Relaxed structures: R-3m NaYS2(0001) on P4/nmm BaHfN2(001)

6 cells of NaYS2(0001) on 5 of BaHfN2(001), with [11-20] along [100]; the film is strained by +4.1% and +0.2% in the plane and −1.6% along its normal. The learned potential PET-MAD placed the film on the substrate, for up to three pairs of terminations. DFT then relaxed up to 6 Å on each side of the interface, with the rest of the substrate held and the rest of the film rigid, and the same atoms of each slab alone.

The interface (30 Ba, 30 Hf, 60 N, 18 Na, 36 S and 18 Y atoms), relaxed in r2SCAN+rVV10:
192
Lattice="4.1228 0 0 0 20.6139 0 0 0 57.6" pbc="T T F"
Ba 0.004 2.057 7.157
Ba 0.004 6.18 7.157
Ba 0.004 10.303 7.157
Ba 0.004 14.426 7.157
Ba 0.004 18.548 7.157
N 2.055 4.116 7.505
N 2.055 8.239 7.505
N 2.055 12.362 7.505
N 2.055 16.484 7.505
N 2.055 20.607 7.505
Hf 2.061 4.12 9.469
Hf 2.061 8.243 9.469
Hf 2.061 12.366 9.469
Hf 2.061 16.489 9.469
Hf 2.061 20.611 9.469
N 0 -0.001 10.189
N 2.062 2.059 10.191
N 0 4.122 10.189
N 2.062 6.182 10.191
N 0 8.244 10.189
N 2.062 10.305 10.191
N 0 12.367 10.189
N 2.062 14.428 10.191
N 0 16.49 10.189
N 2.062 18.55 10.191
Hf 0.001 2.061 10.901
Hf 0.001 6.184 10.901
Hf 0.001 10.306 10.901
Hf 0.001 14.429 10.901
Hf 0.001 18.552 10.901
N 0 2.061 12.88
N 0 6.184 12.88
N 0 10.307 12.88
N 0 14.43 12.88
N 0 18.553 12.88
Ba 2.061 0 13.097
Ba 2.061 4.123 13.097
Ba 2.061 8.246 13.097
Ba 2.061 12.368 13.097
Ba 2.061 16.491 13.097
Ba 0 2.061 15.629
Ba 0 6.184 15.629
Ba 0 10.307 15.629
Ba 0 14.43 15.629
Ba 0 18.553 15.629
N 2.061 0 15.846
N 2.061 4.123 15.846
N 2.061 8.246 15.846
N 2.061 12.368 15.846
N 2.061 16.491 15.846
Hf 2.061 0 17.826
Hf 2.061 4.123 17.826
Hf 2.061 8.246 17.826
Hf 2.061 12.368 17.826
Hf 2.061 16.491 17.826
N 0 0 18.541
N 2.061 2.061 18.541
N 0 4.123 18.541
N 2.061 6.184 18.541
N 0 8.246 18.541
N 2.061 10.307 18.541
N 0 12.368 18.541
N 2.061 14.43 18.541
N 0 16.491 18.541
N 2.061 18.553 18.541
Hf 0 2.061 19.256
Hf 0 6.184 19.256
Hf 0 10.307 19.256
Hf 0 14.43 19.256
Hf 0 18.553 19.256
N 0 2.061 21.235
N 0 6.184 21.235
N 0 10.307 21.235
N 0 14.43 21.235
N 0 18.553 21.235
Ba 2.061 0 21.453
Ba 2.061 4.123 21.453
Ba 2.061 8.246 21.453
Ba 2.061 12.368 21.453
Ba 2.061 16.491 21.453
Ba 0 2.061 23.985
Ba 0 6.184 23.985
Ba 0 10.307 23.985
Ba 0 14.43 23.985
Ba 0 18.553 23.985
N 2.061 0 24.202
N 2.061 4.123 24.202
N 2.061 8.246 24.202
N 2.061 12.368 24.202
N 2.061 16.491 24.202
Hf 2.062 0.011 26.194
Hf 2.062 4.101 26.18
Hf 2.062 8.266 26.171
Hf 2.062 12.352 26.171
Hf 2.062 16.505 26.167
N 2.063 6.185 26.844
N 0.001 12.353 26.836
N 0.001 0.012 26.905
N 2.063 2.055 26.921
N 0.001 4.106 26.89
N 0.001 8.274 26.873
N 2.063 10.308 26.904
N 2.063 14.432 26.857
N 0.001 16.498 26.902
N 2.063 18.553 26.905
Hf 0.002 6.197 27.525
Hf 0.002 14.395 27.538
Hf 0.001 10.329 27.629
Hf 0.001 18.575 27.632
Hf 0.002 2.059 27.672
N 0.001 6.191 29.478
N 0.002 14.408 29.496
N 4.119 10.281 29.6
Ba 2.066 16.365 29.612
N 4.119 18.472 29.602
N 4.121 2.035 29.65
Ba 2.067 4.468 29.905
Ba 2.07 8.246 29.854
Ba 2.084 0.031 30.148
Ba 2.077 12.601 30.11
Na 0.009 17.591 31.748
Na 0.012 2.729 31.81
Na 0.013 10.247 31.843
S 0.013 12.569 33.142
S 2.073 16.165 33.065
S 0.014 5.573 33.177
S 2.074 9.104 33.167
S 0.013 19.614 33.329
S 2.074 2.191 33.364
Y 0.013 14.921 34.519
Y 0.014 7.912 34.621
Y 2.075 4.574 34.688
Y 2.075 11.467 34.673
Y 2.074 18.394 34.72
Y 0.013 1.152 34.895
S 2.074 13.818 36.042
S 2.075 6.895 36.141
S 0.013 10.293 36.109
S 0.013 17.17 36.12
S 2.075 -0.001 36.315
S 0.014 3.485 36.251
Na 2.075 2.311 37.929
Na 0.013 5.746 37.929
Na 2.075 9.182 37.929
Na 0.013 12.618 37.929
Na 2.075 16.053 37.929
Na 0.013 19.489 37.929
S 0.013 1.151 39.675
S 2.075 4.587 39.675
S 0.013 8.022 39.675
S 2.075 11.458 39.675
S 0.013 14.894 39.675
S 2.075 18.329 39.675
Y 2.076 0.021 41.156
Y 0.015 3.456 41.156
Y 2.076 6.892 41.156
Y 0.015 10.328 41.156
Y 2.076 13.763 41.156
Y 0.015 17.199 41.156
S 2.075 2.324 42.636
S 0.014 5.76 42.636
S 2.075 9.195 42.636
S 0.014 12.631 42.636
S 2.075 16.067 42.636
S 0.014 19.502 42.636
Na 0.013 1.165 44.382
Na 2.075 4.601 44.382
Na 0.013 8.037 44.382
Na 2.075 11.473 44.382
Na 0.013 14.908 44.382
Na 2.075 18.344 44.382
S 0.013 3.481 46.146
S 2.074 6.86 46.145
S 0.013 10.352 46.146
S 2.074 13.731 46.145
S 0.013 17.224 46.146
S 2.074 20.602 46.145
Y 2.072 2.298 47.591
Y 0.011 5.783 47.65
Y 2.072 9.169 47.591
Y 0.011 12.655 47.65
Y 2.072 16.041 47.591
Y 0.011 19.526 47.65
S 0.014 1.21 49.068
S 2.075 4.606 49.14
S 0.014 8.081 49.068
S 2.075 11.477 49.14
S 0.014 14.953 49.068
S 2.075 18.349 49.14
Na 0.013 3.477 50.456
Na 0.013 10.348 50.456
Na 0.013 17.219 50.456

The strained slab of R-3m NaYS2(0001) alone (18 Na, 36 S and 18 Y atoms), relaxed in r2SCAN+rVV10:
72
Lattice="4.1228 0 0 0 20.6139 0 0 0 32" pbc="T T F"
Na 0.017 3.425 6.705
Na 0.016 10.298 6.705
Na 0.017 17.169 6.706
S 2.078 2.292 8.015
S 2.078 9.164 8.014
S 2.078 16.035 8.015
S 0.017 5.694 8.088
S 0.017 12.566 8.088
S 0.017 19.438 8.088
Y 0.017 1.116 9.51
Y 0.017 7.987 9.509
Y 0.017 14.858 9.51
Y 2.078 4.605 9.559
Y 2.078 11.476 9.559
Y 2.078 18.347 9.559
S 2.078 0.041 11.012
S 0.017 3.425 11.015
S 2.078 6.912 11.011
S 0.017 10.297 11.015
S 2.078 13.784 11.011
S 0.017 17.168 11.015
Na 2.078 2.306 12.772
Na 0.017 5.742 12.772
Na 2.078 9.178 12.772
Na 0.017 12.613 12.772
Na 2.078 16.049 12.772
Na 0.017 19.485 12.772
S 0.017 1.147 14.518
S 2.078 4.582 14.518
S 0.017 8.018 14.518
S 2.078 11.454 14.518
S 0.017 14.889 14.518
S 2.078 18.325 14.518
Y 2.08 0.016 15.998
Y 0.018 3.452 15.998
Y 2.08 6.888 15.998
Y 0.018 10.323 15.998
Y 2.08 13.759 15.998
Y 0.018 17.195 15.998
S 2.078 2.32 17.479
S 0.017 5.755 17.479
S 2.078 9.191 17.479
S 0.017 12.627 17.479
S 2.078 16.062 17.479
S 0.017 19.498 17.479
Na 0.017 1.161 19.225
Na 2.078 4.597 19.225
Na 0.017 8.033 19.225
Na 2.078 11.468 19.225
Na 0.017 14.904 19.225
Na 2.078 18.34 19.225
S 0.016 3.477 20.988
S 2.077 6.855 20.988
S 0.016 10.348 20.988
S 2.077 13.727 20.988
S 0.016 17.219 20.988
S 2.077 20.598 20.988
Y 2.076 2.294 22.433
Y 2.076 9.165 22.433
Y 2.076 16.037 22.433
Y 0.014 5.779 22.492
Y 0.014 12.65 22.492
Y 0.014 19.521 22.492
S 0.018 1.206 23.91
S 0.018 8.077 23.91
S 0.018 14.948 23.91
S 2.078 4.602 23.982
S 2.078 11.473 23.982
S 2.078 18.345 23.982
Na 0.016 3.472 25.298
Na 0.016 10.344 25.298
Na 0.016 17.215 25.298
